Relaxed structures: amorphous Sc0.6Hf0.4O1.46N0.16 on 4H-SiC

The learned potential PET-MAD made the insulator by melting and quenching. DFT then relaxed each cell, the stacks only partly.

A periodic stack with two interfaces, and hydrogen caps where the channel is cut (C120H24Hf15N7O66Sc23Si120), relaxed in r2SCAN:
375
Lattice="9.2284 5.328 0 -9.2284 5.328 0 0 0 43.8066" pbc="T T T"
Si -1.55 2.689 0.039
Si -6.137 5.337 0.006
Si 3.095 5.347 0.032
Si -4.592 7.987 -0.001
Si 1.576 8.001 0.033
C -3.072 1.786 0.635
C 0.013 1.812 0.606
C 3.09 1.785 0.621
C -4.597 4.439 0.591
C 4.64 4.447 0.599
C -7.69 4.465 0.596
C -1.525 4.47 0.589
C 1.549 4.473 0.623
C 7.712 4.463 0.593
C -3.039 7.127 0.597
C 0.025 7.13 0.63
C 3.091 7.111 0.657
Si -3.077 1.776 2.516
Si 0.004 1.78 2.501
Si 3.077 1.776 2.507
Si -7.694 4.446 2.501
Si -4.61 4.437 2.495
Si -1.536 4.447 2.497
Si 1.537 4.445 2.508
Si 4.622 4.439 2.503
Si 7.695 4.444 2.496
Si -3.068 7.107 2.497
Si 0.004 7.107 2.513
Si 3.078 7.104 2.527
C -1.538 0.888 3.142
C 1.538 0.888 3.142
C -6.152 3.552 3.142
C -3.076 3.552 3.142
C 0 3.552 3.142
C 3.076 3.552 3.142
C 6.152 3.552 3.142
C -4.614 6.216 3.142
C -1.538 6.216 3.142
C 1.538 6.216 3.142
C 4.614 6.216 3.142
C 0 8.88 3.142
Si -1.538 0.888 5.036
Si 1.538 0.888 5.036
Si -6.152 3.552 5.036
Si -3.076 3.552 5.036
Si 0 3.552 5.036
Si 3.076 3.552 5.036
Si 6.152 3.552 5.036
Si -4.614 6.216 5.036
Si -1.538 6.216 5.036
Si 1.538 6.216 5.036
Si 4.614 6.216 5.036
Si 0 8.88 5.036
C -3.076 1.776 5.666
C 0 1.776 5.666
C 3.076 1.776 5.666
C -7.69 4.44 5.666
C -4.614 4.44 5.666
C -1.538 4.44 5.666
C 1.538 4.44 5.666
C 4.614 4.44 5.666
C 7.69 4.44 5.666
C -3.076 7.104 5.666
C 0 7.104 5.666
C 3.076 7.104 5.666
Si -3.076 1.776 7.554
Si 0 1.776 7.554
Si 3.076 1.776 7.554
Si -7.69 4.44 7.554
Si -4.614 4.44 7.554
Si -1.538 4.44 7.554
Si 1.538 4.44 7.554
Si 4.614 4.44 7.554
Si 7.69 4.44 7.554
Si -3.076 7.104 7.554
Si 0 7.104 7.554
Si 3.076 7.104 7.554
C 0 0 8.178
C -4.614 2.664 8.178
C -1.538 2.664 8.178
C 1.538 2.664 8.178
C 4.614 2.664 8.178
C -6.152 5.328 8.178
C -3.076 5.328 8.178
C 0 5.328 8.178
C 3.076 5.328 8.178
C 6.152 5.328 8.178
C -1.538 7.992 8.178
C 1.538 7.992 8.178
Si 0 0 10.071
Si -4.614 2.664 10.071
Si -1.538 2.664 10.071
Si 1.538 2.664 10.071
Si 4.614 2.664 10.071
Si -6.152 5.328 10.071
Si -3.076 5.328 10.071
Si 0 5.328 10.071
Si 3.076 5.328 10.071
Si 6.152 5.328 10.071
Si -1.538 7.992 10.071
Si 1.538 7.992 10.071
C -3.076 1.776 10.702
C 0 1.776 10.702
C 3.076 1.776 10.702
C -7.69 4.44 10.702
C -4.614 4.44 10.702
C -1.538 4.44 10.702
C 1.538 4.44 10.702
C 4.614 4.44 10.702
C 7.69 4.44 10.702
C -3.076 7.104 10.702
C 0 7.104 10.702
C 3.076 7.104 10.702
H -3.076 1.776 11.772
H 0 1.776 11.772
H 3.076 1.776 11.772
H -7.69 4.44 11.772
H -4.614 4.44 11.772
H -1.538 4.44 11.772
H 1.538 4.44 11.772
H 4.614 4.44 11.772
H 7.69 4.44 11.772
H -3.076 7.104 11.772
H 0 7.104 11.772
H 3.076 7.104 11.772
H -3.076 1.776 15.632
H 0 1.776 15.632
H 3.076 1.776 15.632
H -7.69 4.44 15.632
H -4.614 4.44 15.632
H -1.538 4.44 15.632
H 1.538 4.44 15.632
H 4.614 4.44 15.632
H 7.69 4.44 15.632
H -3.076 7.104 15.632
H 0 7.104 15.632
H 3.076 7.104 15.632
C -3.076 1.776 16.702
C 0 1.776 16.702
C 3.076 1.776 16.702
C -7.69 4.44 16.702
C -4.614 4.44 16.702
C -1.538 4.44 16.702
C 1.538 4.44 16.702
C 4.614 4.44 16.702
C 7.69 4.44 16.702
C -3.076 7.104 16.702
C 0 7.104 16.702
C 3.076 7.104 16.702
Si 0 0 17.333
Si -4.614 2.664 17.333
Si -1.538 2.664 17.333
Si 1.538 2.664 17.333
Si 4.614 2.664 17.333
Si -6.152 5.328 17.333
Si -3.076 5.328 17.333
Si 0 5.328 17.333
Si 3.076 5.328 17.333
Si 6.152 5.328 17.333
Si -1.538 7.992 17.333
Si 1.538 7.992 17.333
C 0 0 19.227
C -4.614 2.664 19.227
C -1.538 2.664 19.227
C 1.538 2.664 19.227
C 4.614 2.664 19.227
C -6.152 5.328 19.227
C -3.076 5.328 19.227
C 0 5.328 19.227
C 3.076 5.328 19.227
C 6.152 5.328 19.227
C -1.538 7.992 19.227
C 1.538 7.992 19.227
Si -3.076 1.776 19.85
Si 0 1.776 19.85
Si 3.076 1.776 19.85
Si -7.69 4.44 19.85
Si -4.614 4.44 19.85
Si -1.538 4.44 19.85
Si 1.538 4.44 19.85
Si 4.614 4.44 19.85
Si 7.69 4.44 19.85
Si -3.076 7.104 19.85
Si 0 7.104 19.85
Si 3.076 7.104 19.85
C -3.076 1.776 21.738
C 0 1.776 21.738
C 3.076 1.776 21.738
C -7.69 4.44 21.738
C -4.614 4.44 21.738
C -1.538 4.44 21.738
C 1.538 4.44 21.738
C 4.614 4.44 21.738
C 7.69 4.44 21.738
C -3.076 7.104 21.738
C 0 7.104 21.738
C 3.076 7.104 21.738
Si -1.538 0.888 22.369
Si 1.538 0.888 22.369
Si -6.152 3.552 22.369
Si -3.076 3.552 22.369
Si 0 3.552 22.369
Si 3.076 3.552 22.369
Si 6.152 3.552 22.369
Si -4.614 6.216 22.369
Si -1.538 6.216 22.369
Si 1.538 6.216 22.369
Si 4.614 6.216 22.369
Si 0 8.88 22.369
C -1.538 0.888 24.262
C 1.538 0.888 24.262
C -6.152 3.552 24.262
C -3.076 3.552 24.262
C 0 3.552 24.262
C 3.076 3.552 24.262
C 6.152 3.552 24.262
C -4.614 6.216 24.262
C -1.538 6.216 24.262
C 1.538 6.216 24.262
C 4.614 6.216 24.262
C 0 8.88 24.262
Si -0.002 1.769 24.89
Si -4.613 4.429 24.895
Si -1.543 4.436 24.895
Si 1.539 4.439 24.896
Si 4.608 4.434 24.899
Si 7.685 4.439 24.893
Si -6.15 7.097 24.885
Si -3.076 7.097 24.891
Si -0.003 7.108 24.885
Si 3.068 7.095 24.914
Si 6.148 7.1 24.908
Si 1.537 9.766 24.891
C -0.01 1.744 26.785
C -4.62 4.399 26.79
C -1.554 4.42 26.796
C 1.524 4.421 26.789
C 4.59 4.411 26.794
C 7.663 4.429 26.789
C -6.152 7.07 26.779
C -3.087 7.074 26.791
C -0.025 7.11 26.768
C 3.043 7.066 26.827
C 6.133 7.082 26.835
C 1.528 9.752 26.781
Si -1.539 2.639 27.402
Si 1.539 2.636 27.369
Si -6.155 5.287 27.392
Si -3.098 5.296 27.422
Si -0.007 5.341 27.388
Si 6.115 5.296 27.425
Si -4.626 7.958 27.389
Si -1.562 7.981 27.392
Si 1.499 7.98 27.417
Si 4.575 7.953 27.447
Si -0.015 10.615 27.415
Si 3.046 5.277 27.484
O 1.578 2.561 28.999
O -6.032 5.193 29.04
O -0.06 5.452 28.994
O -1.435 2.666 29.069
O 3.081 5.164 29.132
O 5.978 5.219 29.087
O -3.121 5.282 29.096
O -4.561 7.885 29.061
O 4.46 7.865 29.101
O -1.641 8.104 29.055
O 1.404 8.092 29.057
O -0.038 10.588 29.064
Sc -1.355 4.496 30.045
Sc 0.099 1.677 30.09
Hf -3.131 8.842 30.323
Sc 2.939 8.754 30.334
Hf -4.718 6.073 30.401
Sc 4.581 6.261 30.395
Sc -0.081 8.652 30.416
Sc 2.416 3.729 30.592
O 0.313 3.592 30.924
O 2.91 1.771 31.232
O 4.502 4.336 31.35
O 7.552 4.362 31.396
O 2.947 6.991 31.447
O -3.197 7.097 31.448
O 1.37 9.484 31.433
N -5.132 4.589 31.686
O -0.295 6.969 31.741
O 5.894 6.934 31.798
O -1.901 4.384 32.026
O -0.11 1.402 32.116
Sc -6.906 5.554 32.45
N 1.994 4.426 32.694
Hf 1.428 6.436 32.679
Hf 7.355 5.867 32.843
Sc -3.671 3.44 32.915
Hf -0.084 3.453 32.941
Hf -1.974 6.303 33.017
Hf 4.083 4.171 33.435
O -1.955 2.406 33.978
O 5.977 4.822 34.005
O -3.421 5.261 33.981
O -0.312 5.333 33.981
O 4.093 2.439 34.2
O 8.559 5.024 34.288
O -6.75 5.442 34.441
O 1.639 7.329 34.396
O -1.822 7.59 34.537
O 0.791 2.577 34.551
O -4.575 2.665 34.626
O 3.354 5.197 34.974
Sc -4.92 6.016 35.086
Sc 0.731 0.712 35.25
Sc 1.725 4.125 35.486
Hf -2.015 9.364 35.634
Hf 3.201 7.153 35.701
Hf -2.815 2.248 35.941
Sc -0.456 6.655 35.899
O 7.414 5.87 36.558
O -0.395 8.567 36.629
O 1.155 5.662 36.672
O 4.8 6.482 36.846
O -1.107 2.97 36.962
O -3.551 3.73 37.046
O 2.322 3.248 37.102
O 5.823 3.524 37.085
O -1.936 6.091 37.128
O -5.035 6.153 37.085
O 2.68 8.499 37.133
O -8.228 5.846 37.199
Sc 0.934 9.214 38.108
Sc -0.756 1.283 38.186
Hf 2.651 1.547 38.316
Sc -1.91 4.307 38.284
Sc 4.74 5.029 38.295
Hf -3.352 7.169 38.255
Hf -5.072 3.941 38.397
Sc 1.355 4.542 38.466
O 1.007 2.455 39.283
N -6.57 5.013 39.346
O -3.572 5.21 39.278
O -0.379 5.204 39.339
N -5.037 7.688 39.443
O -0.268 10.296 39.421
N 2.959 5.174 39.481
O -1.639 2.493 39.616
O 6.168 5.454 39.566
O -1.989 7.771 39.649
O 4.396 7.752 39.625
O 1.034 7.807 39.805
Hf -0.491 6.734 40.641
Sc 7.442 4.346 40.753
Sc 2.927 6.864 40.809
Sc 6.039 7.168 40.855
Sc 3.203 3.643 41.008
Sc -4.612 6.092 40.99
Sc 1.532 9.749 41.04
Hf 0.027 2.078 41.106
N -0.016 0.153 41.971
N 1.588 2.817 42.056
O -6.138 5.298 42.148
O -3.13 5.442 42.121
O 6.264 5.416 42.126
O 0.021 5.54 42.147
O -1.343 8.077 42.12
O -1.616 2.639 42.184
O 3.143 5.352 42.19
O 4.566 7.78 42.157
O -4.651 7.912 42.155
O 1.692 8.011 42.188
Si 0.003 0.051 43.729
Si -3.063 5.354 43.747
Si 1.569 2.711 43.771
Si 0.022 5.37 43.779
Si 6.18 5.352 43.779
Si -1.488 8.019 43.783
Si 4.613 7.972 43.791

A periodic stack with two interfaces, and hydrogen caps where the channel is cut (C120H24Hf15N7O66Sc23Si120), relaxed in r2SCAN:
375
Lattice="9.2284 5.328 0 -9.2284 5.328 0 0 0 43.6503" pbc="T T T"
Si -9.191 5.333 0.009
Si 0.006 5.329 0.128
Si 1.546 8.042 0.066
C -3.053 1.763 0.592
C 0.026 1.782 0.635
C -4.585 4.437 0.599
C -1.534 4.417 0.627
C 1.558 4.44 0.647
C 4.63 4.439 0.553
C -6.129 7.116 0.578
C -3.057 7.09 0.595
C 3.103 7.118 0.616
C -1.511 9.756 0.621
C -7.666 4.467 0.667
C 0.015 7.117 0.651
Si 0.005 1.778 2.513
Si 3.08 1.779 2.494
Si -7.685 4.448 2.529
Si -4.608 4.438 2.502
Si -1.544 4.431 2.52
Si 1.545 4.437 2.527
Si 4.616 4.438 2.486
Si -3.075 7.099 2.5
Si 0 7.111 2.533
Si 3.085 7.105 2.512
Si 6.156 7.099 2.501
Si -1.534 9.764 2.508
C -1.538 0.888 3.142
C 1.538 0.888 3.142
C -6.152 3.552 3.142
C -3.076 3.552 3.142
C 0 3.552 3.142
C 3.076 3.552 3.142
C 6.152 3.552 3.142
C -4.614 6.216 3.142
C -1.538 6.216 3.142
C 1.538 6.216 3.142
C 4.614 6.216 3.142
C 0 8.88 3.142
Si -1.538 0.888 5.036
Si 1.538 0.888 5.036
Si -6.152 3.552 5.036
Si -3.076 3.552 5.036
Si 0 3.552 5.036
Si 3.076 3.552 5.036
Si 6.152 3.552 5.036
Si -4.614 6.216 5.036
Si -1.538 6.216 5.036
Si 1.538 6.216 5.036
Si 4.614 6.216 5.036
Si 0 8.88 5.036
C -3.076 1.776 5.666
C 0 1.776 5.666
C 3.076 1.776 5.666
C -7.69 4.44 5.666
C -4.614 4.44 5.666
C -1.538 4.44 5.666
C 1.538 4.44 5.666
C 4.614 4.44 5.666
C 7.69 4.44 5.666
C -3.076 7.104 5.666
C 0 7.104 5.666
C 3.076 7.104 5.666
Si -3.076 1.776 7.554
Si 0 1.776 7.554
Si 3.076 1.776 7.554
Si -7.69 4.44 7.554
Si -4.614 4.44 7.554
Si -1.538 4.44 7.554
Si 1.538 4.44 7.554
Si 4.614 4.44 7.554
Si 7.69 4.44 7.554
Si -3.076 7.104 7.554
Si 0 7.104 7.554
Si 3.076 7.104 7.554
C 0 0 8.178
C -4.614 2.664 8.178
C -1.538 2.664 8.178
C 1.538 2.664 8.178
C 4.614 2.664 8.178
C -6.152 5.328 8.178
C -3.076 5.328 8.178
C 0 5.328 8.178
C 3.076 5.328 8.178
C 6.152 5.328 8.178
C -1.538 7.992 8.178
C 1.538 7.992 8.178
Si 0 0 10.071
Si -4.614 2.664 10.071
Si -1.538 2.664 10.071
Si 1.538 2.664 10.071
Si 4.614 2.664 10.071
Si -6.152 5.328 10.071
Si -3.076 5.328 10.071
Si 0 5.328 10.071
Si 3.076 5.328 10.071
Si 6.152 5.328 10.071
Si -1.538 7.992 10.071
Si 1.538 7.992 10.071
C -3.076 1.776 10.702
C 0 1.776 10.702
C 3.076 1.776 10.702
C -7.69 4.44 10.702
C -4.614 4.44 10.702
C -1.538 4.44 10.702
C 1.538 4.44 10.702
C 4.614 4.44 10.702
C 7.69 4.44 10.702
C -3.076 7.104 10.702
C 0 7.104 10.702
C 3.076 7.104 10.702
H -3.076 1.776 11.772
H 0 1.776 11.772
H 3.076 1.776 11.772
H -7.69 4.44 11.772
H -4.614 4.44 11.772
H -1.538 4.44 11.772
H 1.538 4.44 11.772
H 4.614 4.44 11.772
H 7.69 4.44 11.772
H -3.076 7.104 11.772
H 0 7.104 11.772
H 3.076 7.104 11.772
H -3.076 1.776 15.632
H 0 1.776 15.632
H 3.076 1.776 15.632
H -7.69 4.44 15.632
H -4.614 4.44 15.632
H -1.538 4.44 15.632
H 1.538 4.44 15.632
H 4.614 4.44 15.632
H 7.69 4.44 15.632
H -3.076 7.104 15.632
H 0 7.104 15.632
H 3.076 7.104 15.632
C -3.076 1.776 16.702
C 0 1.776 16.702
C 3.076 1.776 16.702
C -7.69 4.44 16.702
C -4.614 4.44 16.702
C -1.538 4.44 16.702
C 1.538 4.44 16.702
C 4.614 4.44 16.702
C 7.69 4.44 16.702
C -3.076 7.104 16.702
C 0 7.104 16.702
C 3.076 7.104 16.702
Si 0 0 17.333
Si -4.614 2.664 17.333
Si -1.538 2.664 17.333
Si 1.538 2.664 17.333
Si 4.614 2.664 17.333
Si -6.152 5.328 17.333
Si -3.076 5.328 17.333
Si 0 5.328 17.333
Si 3.076 5.328 17.333
Si 6.152 5.328 17.333
Si -1.538 7.992 17.333
Si 1.538 7.992 17.333
C 0 0 19.227
C -4.614 2.664 19.227
C -1.538 2.664 19.227
C 1.538 2.664 19.227
C 4.614 2.664 19.227
C -6.152 5.328 19.227
C -3.076 5.328 19.227
C 0 5.328 19.227
C 3.076 5.328 19.227
C 6.152 5.328 19.227
C -1.538 7.992 19.227
C 1.538 7.992 19.227
Si -3.076 1.776 19.85
Si 0 1.776 19.85
Si 3.076 1.776 19.85
Si -7.69 4.44 19.85
Si -4.614 4.44 19.85
Si -1.538 4.44 19.85
Si 1.538 4.44 19.85
Si 4.614 4.44 19.85
Si 7.69 4.44 19.85
Si -3.076 7.104 19.85
Si 0 7.104 19.85
Si 3.076 7.104 19.85
C -3.076 1.776 21.738
C 0 1.776 21.738
C 3.076 1.776 21.738
C -7.69 4.44 21.738
C -4.614 4.44 21.738
C -1.538 4.44 21.738
C 1.538 4.44 21.738
C 4.614 4.44 21.738
C 7.69 4.44 21.738
C -3.076 7.104 21.738
C 0 7.104 21.738
C 3.076 7.104 21.738
Si -1.538 0.888 22.369
Si 1.538 0.888 22.369
Si -6.152 3.552 22.369
Si -3.076 3.552 22.369
Si 0 3.552 22.369
Si 3.076 3.552 22.369
Si 6.152 3.552 22.369
Si -4.614 6.216 22.369
Si -1.538 6.216 22.369
Si 1.538 6.216 22.369
Si 4.614 6.216 22.369
Si 0 8.88 22.369
C -1.538 0.888 24.262
C 1.538 0.888 24.262
C -6.152 3.552 24.262
C -3.076 3.552 24.262
C 0 3.552 24.262
C 3.076 3.552 24.262
C 6.152 3.552 24.262
C -4.614 6.216 24.262
C -1.538 6.216 24.262
C 1.538 6.216 24.262
C 4.614 6.216 24.262
C 0 8.88 24.262
Si -0.001 1.774 24.888
Si 3.07 1.776 24.898
Si -4.619 4.436 24.888
Si -1.539 4.438 24.89
Si 1.538 4.438 24.899
Si 4.613 4.437 24.897
Si 7.689 4.439 24.908
Si -3.077 7.102 24.91
Si -0.004 7.104 24.894
Si 3.074 7.104 24.887
Si 6.151 7.102 24.892
Si 1.531 9.768 24.901
C -0.014 1.779 26.773
C 3.047 1.77 26.784
C -4.639 4.425 26.781
C -1.549 4.426 26.781
C 1.528 4.439 26.797
C 4.599 4.442 26.773
C 7.676 4.439 26.798
C -3.088 7.089 26.819
C -0.018 7.098 26.779
C 3.058 7.105 26.786
C 6.139 7.103 26.782
C 1.514 9.766 26.803
Si -1.543 2.649 27.374
Si 1.508 2.662 27.4
Si 4.587 2.67 27.448
Si -6.177 5.325 27.39
Si -3.091 5.294 27.387
Si -0.02 5.322 27.427
Si 3.072 5.331 27.389
Si 6.126 5.322 27.427
Si -1.552 7.99 27.426
Si 1.511 7.981 27.387
Si 4.597 7.971 27.391
Si -0.028 0.025 27.467
O -1.528 2.644 29.049
O -3.198 5.124 29.043
O 6.137 5.337 29.047
O -0.069 5.374 29.044
O 3.088 5.384 29.046
N 4.468 2.634 29.132
O 1.423 2.719 29.073
O -6.174 5.288 29.068
O 4.623 7.9 29.068
O -1.474 8.025 29.083
O 1.496 7.979 29.06
N -0.012 0.125 29.184
Sc -4.646 6.243 30.106
Sc 2.998 3.597 30.175
Sc 7.51 4.516 30.172
Sc -0.076 6.921 30.239
Hf -3.046 3.371 30.305
Hf 1.473 9.749 30.273
Hf -0.001 2.117 30.532
Hf 3.499 6.786 30.601
O 1.619 6.356 31.313
O 2.954 8.724 31.268
O -0.069 8.843 31.305
O -7.85 6.068 31.432
O -1.346 0.878 31.453
O -1.349 3.582 31.463
O -3.766 4.888 31.552
O 3.82 4.932 31.562
O -5.46 7.406 31.629
N 5.246 7.412 31.743
O 1.337 3.311 31.82
O 6.504 3.983 32.05
O -0.942 6.403 32.104
Sc 0.924 5.141 32.644
Sc 4.661 3.584 32.703
Sc -5.049 3.725 32.817
Sc -2.069 4.916 32.804
Hf 6.468 6.128 32.833
Hf 2.292 1.499 33.05
Sc -1.076 8.353 33.053
O -6.489 5.025 33.8
O 3.377 7.728 34.104
O 3.848 2.328 34.198
O -3.614 4.61 34.24
O 5.078 5.095 34.17
O 7.763 4.719 34.273
O 0.792 1.913 34.358
O -2.223 1.959 34.374
N -0.658 4.722 34.396
O 2.156 4.909 34.401
O 0.298 7.764 34.499
O -2.494 7.473 34.614
Sc 1.86 8.838 35.074
Hf 3.514 6.129 35.222
Sc -4.244 6.342 35.176
Sc -0.709 0.834 35.411
Hf 0.799 3.668 35.368
Sc 6.145 3.985 35.602
Sc -2.508 3.51 35.651
Sc -0.835 6.443 35.672
O -8.381 5.129 36.404
O -0.758 2.727 36.543
O -2.505 5.454 36.63
N 2.525 7.459 36.577
O 4.437 5.058 36.748
O -5.35 5.279 36.838
O -4.039 7.779 36.839
O -3.816 2.486 36.941
O 0.535 5.096 36.907
O 7.301 5.081 36.941
O 1.985 2.678 36.98
O -0.241 7.566 37.553
Hf -7.122 6.123 37.845
Hf -5.387 3.389 37.912
Sc 3.732 3.554 37.997
Sc -0.222 9.489 38.025
Sc 5.851 6.035 38.118
Hf -3.667 6.126 38.119
Hf 1.444 6.486 38.063
Sc 0.138 3.34 38.278
O -7.3 4.214 38.592
O 0.497 1.421 39.001
O 1.974 4.377 38.996
O -5.543 6.965 38.995
O 3.419 7.079 39.083
O 5.1 4.416 39.251
N -4.187 4.499 39.322
O -2.455 1.804 39.513
O -2.764 7.062 39.698
O -1.331 9.777 39.691
O -0.822 4.366 39.782
O 0.94 6.589 40.061
Sc -0.854 0.937 40.633
Sc -2.786 3.45 40.587
Hf 6.279 3.678 40.688
Sc -1.053 6.334 40.698
Hf 1.4 4.48 40.949
Sc -4.74 6.075 40.853
Hf 2.939 7.284 41.047
O -4.574 2.654 41.945
O -2.998 5.265 41.921
N 2.923 5.449 41.879
O -4.426 7.931 41.908
O -1.514 2.55 41.98
O 1.512 2.813 41.987
O 6.311 5.205 41.97
O -6.043 5.349 42.014
O -1.543 7.897 41.979
O 0.061 0.069 42.059
O -0.048 5.326 42.136
O 1.576 8.165 42.101
Si -1.5 2.634 43.626
Si -4.574 2.667 43.633
Si 1.546 2.666 43.636
Si -6.139 5.325 43.638
Si -3.042 5.31 43.612
Si 3.074 5.343 43.615
Si 6.199 5.314 43.618
Si -4.58 7.984 43.586
Si -1.511 7.985 43.644
